Relaxed structures from a DFT study of the reaction SiF4(g) → SiF3* + F* (dissociative adsorption; SiF3 goes to the C atom and F to the Si atom) at two bonded surface atoms (bare Si and bare C) on otherwise H-covered 4H-SiC(11-20)

They can include metastable forms and reference structures, such as a clean host or a free molecule. Learned potentials proposed many of the starting structures, and made any amorphous part.

A slab (C40F4H30Si41), relaxed in r2SCAN+rVV10 with the first 32 atoms held:
115
Lattice="10.6518 0 0 0 10.0684 0 0 0 25" pbc="T T F"
H 0.185 2.021 6
H 5.511 2.021 6
H 3.736 4.538 6
H 9.062 4.538 6
H 1.59 7.055 6
H 6.916 7.055 6
H 3.365 9.572 6
H 8.691 9.572 6
H 3.172 2.25 6.335
H 8.498 2.25 6.335
H 1.397 4.767 6.335
H 6.723 4.767 6.335
H 3.929 7.284 6.335
H 9.255 7.284 6.335
H 0.379 9.801 6.335
H 5.704 9.801 6.335
Si 2.663 0 7.217
Si 7.989 0 7.217
C 2.663 1.89 7.217
C 7.989 1.89 7.217
Si 0.888 2.517 7.217
Si 6.213 2.517 7.217
C 0.888 4.407 7.217
C 6.213 4.407 7.217
Si 4.438 5.034 7.217
Si 9.764 5.034 7.217
C 4.438 6.924 7.217
C 9.764 6.924 7.217
Si 0.888 7.551 7.217
Si 6.213 7.551 7.217
C 0.888 9.441 7.217
C 6.213 9.441 7.217
Si 5.318 0.004 8.739
Si 10.641 0.004 8.738
C -0.001 1.895 8.743
C 5.325 1.895 8.741
Si 3.556 2.515 8.739
Si 8.88 2.521 8.74
C 3.55 4.398 8.746
C 8.882 4.402 8.744
Si 1.778 5.039 8.741
Si 7.113 5.037 8.739
C 1.775 6.929 8.744
C 7.101 6.928 8.743
Si 3.545 7.556 8.737
Si 8.871 7.555 8.74
C 3.546 9.436 8.745
C 8.871 9.436 8.745
Si 2.653 0.002 10.277
Si 7.983 0.003 10.281
C 2.661 1.894 10.274
C 7.991 1.895 10.275
Si 0.887 2.519 10.28
Si 6.218 2.522 10.279
C 0.888 4.407 10.276
C 6.233 4.411 10.274
Si 4.463 5.037 10.254
Si 9.762 5.036 10.283
C 4.436 6.928 10.275
C 9.76 6.929 10.277
Si 0.878 7.555 10.277
Si 6.216 7.554 10.282
C 0.88 9.441 10.275
C 6.209 9.438 10.273
Si 5.319 0.006 11.807
Si 10.64 0.004 11.813
C 5.324 1.885 11.805
C 10.65 1.892 11.817
Si 3.563 2.502 11.808
Si 8.877 2.523 11.817
C 3.527 4.391 11.824
C 8.885 4.402 11.824
Si 1.765 5.045 11.814
C 1.771 6.929 11.817
C 7.103 6.93 11.822
Si 3.531 7.569 11.799
Si 8.87 7.557 11.817
C 3.545 9.441 11.815
C 8.872 9.439 11.82
Si 7.113 5.035 11.862
Si 4.658 5.11 13.068
Si 2.654 0.012 13.343
Si 7.975 0.024 13.342
C 2.648 1.888 13.321
C 7.964 1.89 13.317
Si 0.893 2.525 13.338
Si 6.219 2.563 13.334
C 0.868 4.389 13.317
C 6.211 4.387 13.334
C 4.462 6.912 13.299
C 9.777 6.917 13.329
Si 0.874 7.561 13.342
C 0.909 9.423 13.316
C 6.228 9.428 13.31
Si 9.763 5.042 13.358
Si 6.231 7.57 13.355
H 3.167 2.259 14.214
H 8.459 2.267 14.219
H 1.389 4.739 14.22
H 3.946 7.18 14.229
H 9.266 7.286 14.226
H 0.393 9.771 14.221
H 5.719 9.784 14.216
H 5.506 2.046 14.541
H 0.207 2.059 14.579
H 9.107 4.559 14.599
H 1.576 7.094 14.576
H 6.897 7.133 14.603
H 3.345 9.608 14.578
H 8.658 9.618 14.58
F 7.198 3.275 16.327
F 5.217 4.935 16.373
F 7.638 5.791 16.566
Si 6.659 4.624 16.894
F 6.572 4.487 18.449

A slab (C40F4H30Si41), relaxed in r2SCAN+rVV10 with the first 32 atoms held:
115
Lattice="10.6518 0 0 0 10.0684 0 0 0 25" pbc="T T F"
H 0.185 2.021 6
H 5.511 2.021 6
H 3.736 4.538 6
H 9.062 4.538 6
H 1.59 7.055 6
H 6.916 7.055 6
H 3.365 9.572 6
H 8.691 9.572 6
H 3.172 2.25 6.335
H 8.498 2.25 6.335
H 1.397 4.767 6.335
H 6.723 4.767 6.335
H 3.929 7.284 6.335
H 9.255 7.284 6.335
H 0.379 9.801 6.335
H 5.704 9.801 6.335
Si 2.663 0 7.217
Si 7.989 0 7.217
C 2.663 1.89 7.217
C 7.989 1.89 7.217
Si 0.888 2.517 7.217
Si 6.213 2.517 7.217
C 0.888 4.407 7.217
C 6.213 4.407 7.217
Si 4.438 5.034 7.217
Si 9.764 5.034 7.217
C 4.438 6.924 7.217
C 9.764 6.924 7.217
Si 0.888 7.551 7.217
Si 6.213 7.551 7.217
C 0.888 9.441 7.217
C 6.213 9.441 7.217
Si 5.318 0.004 8.74
Si 10.641 0.004 8.739
C -0.001 1.895 8.743
C 5.325 1.895 8.742
Si 3.556 2.515 8.739
Si 8.88 2.521 8.74
C 3.55 4.398 8.745
C 8.882 4.402 8.744
Si 1.779 5.039 8.741
Si 7.113 5.037 8.738
C 1.775 6.929 8.744
C 7.102 6.929 8.743
Si 3.545 7.556 8.737
Si 8.871 7.555 8.74
C 3.546 9.436 8.745
C 8.871 9.436 8.745
Si 2.654 0.002 10.277
Si 7.983 0.003 10.281
C 2.661 1.894 10.274
C 7.991 1.896 10.276
Si 0.887 2.519 10.28
Si 6.218 2.523 10.279
C 0.888 4.407 10.275
C 6.233 4.411 10.27
Si 4.461 5.036 10.255
Si 9.762 5.036 10.283
C 4.437 6.927 10.275
C 9.76 6.929 10.277
Si 0.878 7.555 10.277
Si 6.216 7.554 10.284
C 0.88 9.441 10.275
C 6.209 9.438 10.274
Si 5.32 0.005 11.809
Si 10.641 0.004 11.813
C 5.325 1.884 11.81
C 10.649 1.892 11.818
Si 3.563 2.502 11.808
Si 8.878 2.525 11.816
C 3.525 4.391 11.824
C 8.884 4.403 11.823
Si 1.763 5.044 11.814
C 1.772 6.929 11.816
C 7.103 6.931 11.824
Si 3.532 7.568 11.799
Si 8.87 7.557 11.816
C 3.546 9.44 11.815
C 8.872 9.44 11.82
Si 7.112 5.035 11.859
Si 4.656 5.108 13.069
Si 2.654 0.01 13.341
Si 7.975 0.024 13.342
C 2.646 1.884 13.318
C 7.964 1.892 13.32
Si 0.893 2.526 13.338
Si 6.224 2.575 13.33
C 0.865 4.389 13.318
C 6.21 4.392 13.323
C 4.462 6.911 13.3
C 9.778 6.919 13.326
Si 0.875 7.56 13.34
C 0.909 9.421 13.316
C 6.23 9.426 13.314
Si 9.759 5.043 13.36
Si 6.231 7.565 13.361
H 3.165 2.25 14.211
H 8.466 2.27 14.218
H 1.388 4.739 14.22
H 3.935 7.174 14.225
H 9.268 7.293 14.222
H 0.393 9.77 14.221
H 5.719 9.784 14.218
H 0.211 2.058 14.582
H 5.519 2.067 14.553
H 9.095 4.573 14.604
H 1.577 7.092 14.576
H 6.894 7.122 14.615
H 3.345 9.608 14.578
H 8.661 9.622 14.581
F 3.73 4.414 15.544
F 3.952 2.233 16.829
Si 4.383 3.73 16.804
F 5.929 3.87 16.774
F 3.821 4.449 18.069
